Relaxed structures: Ge/In0.375Al0.25Ga0.375P on GaAs(110)

Each layer is strained to the substrate's lattice, and an alloy is one quasirandom cell.

A superlattice of the two layers (Al8Ga12Ge64In12P32), relaxed in r2SCAN:
128
Lattice="7.9917 0 0 0 11.302 0 0 0 31.7656" pbc="T T T"
Ge 5.981 4.293 0.909
Ge 1.993 9.938 0.893
Ge 5.993 9.909 0.941
Ge 4.012 0.046 0.966
Ge 7.97 0.052 1.002
Ge 7.969 5.747 0.974
Ge 4.012 5.752 0.988
Ge 2.002 4.377 1.051
Ge 3.993 1.539 2.932
Ge 7.99 1.537 2.963
Ge 1.995 2.962 3.02
Ge 5.992 2.959 2.961
Ge 4.002 7.212 2.962
Ge 7.98 7.2 2.954
Ge 1.992 8.617 2.958
Ge 5.995 8.619 3.004
Ge 3.991 0.132 4.945
Ge 0 5.771 4.948
Ge 0.001 0.134 4.968
Ge 1.997 4.357 5.014
Ge 5.991 4.359 4.972
Ge 3.992 5.774 4.954
Ge 1.995 10.015 4.972
Ge 5.993 10.029 4.994
Ge 3.994 1.543 6.95
Ge 7.989 7.19 6.945
Ge 0.001 1.547 6.964
Ge 1.999 2.957 7.005
Ge 5.992 2.958 6.983
Ge 3.997 7.188 6.959
Ge 1.998 8.602 6.977
Ge 5.992 8.605 6.984
Ge 3.998 0.126 8.943
Ge 7.991 5.786 8.947
Ge -0.001 0.124 8.951
Ge 1.999 4.375 8.991
Ge 5.994 4.368 8.992
Ge 3.998 5.788 8.971
Ge 1.999 10.014 8.986
Ge 5.994 10.015 8.987
Ge 0.003 1.529 10.946
Ge 3.996 1.539 10.935
Ge 0 7.199 10.939
Ge 1.997 2.948 10.975
Ge 5.998 2.947 10.998
Ge 3.999 7.205 10.971
Ge 1.997 8.613 11.007
Ge 5.998 8.616 11.002
Ge 3.996 0.142 12.932
Ge 0.003 5.784 12.922
Ge 0.005 0.145 12.955
Ge 2.003 4.379 12.956
Ge 5.994 4.378 13.002
Ge 3.997 5.787 12.959
Ge 2.007 10.023 13.032
Ge 5.99 10.037 13.011
Ge 3.996 1.498 14.945
Ge 2.02 2.928 14.921
Ge 7.987 7.152 14.924
Ge 0.006 1.535 14.953
Ge 5.978 2.922 14.993
Ge 4.01 7.077 15.028
Ge 2.019 8.513 14.998
Ge 5.979 8.519 14.954
P 2.095 4.195 16.887
Ga 4.018 5.586 16.984
In 7.964 5.6 16.994
P 5.994 9.627 17.027
In 4.01 11.203 16.998
In 7.978 11.197 16.959
P 5.89 4.105 17.051
P 1.998 9.649 17.071
P 7.891 1.394 18.988
In 2.035 2.736 18.952
Al 5.959 2.737 19.026
P 4.001 6.905 18.984
Al 2.029 8.277 19.023
Al 5.962 8.269 18.985
P 4.099 1.277 19.13
P 7.985 7.021 19.098
P 5.987 4.178 20.947
P 1.994 4.338 20.9
P 5.882 9.646 20.922
P 2.106 9.704 20.943
In 7.958 11.112 20.949
Ga 4.02 5.574 20.956
Ga 7.958 5.584 20.964
Al 4.03 11.115 20.971
P 4.095 1.264 22.831
In 2.03 2.74 22.845
P 7.984 7.019 22.833
P 7.89 1.382 22.92
Ga 5.956 2.748 22.876
P 4.011 6.921 22.917
Ga 2.031 8.297 22.878
Ga 5.968 8.286 22.868
P 5.882 4.062 24.872
P 2.106 4.226 24.863
Ga 4.03 5.56 24.879
In 7.954 5.561 24.909
P 5.996 9.542 24.871
P 1.997 9.594 24.873
In 4.027 11.119 24.913
In 7.96 11.126 24.9
P 4.011 6.917 26.848
P 7.894 1.397 26.881
In 2.037 2.753 26.888
Al 5.96 2.752 26.869
Al 2.032 8.286 26.857
Al 5.968 8.274 26.86
P 4.101 1.277 27
P 7.986 7.025 26.991
P 5.991 4.173 28.793
P 1.996 4.337 28.839
Ga 4.023 5.577 28.828
P 5.889 9.648 28.779
P 2.104 9.709 28.76
In 7.96 11.104 28.84
Ga 7.96 5.581 28.868
Al 4.033 11.108 28.85
P 4.093 1.277 30.724
Ga 5.972 2.774 30.744
Ga 2.012 8.388 30.743
P 7.896 1.364 30.83
In 2.024 2.77 30.812
P 4.001 7.013 30.754
P 7.984 7.035 30.759
Ga 5.979 8.38 30.782
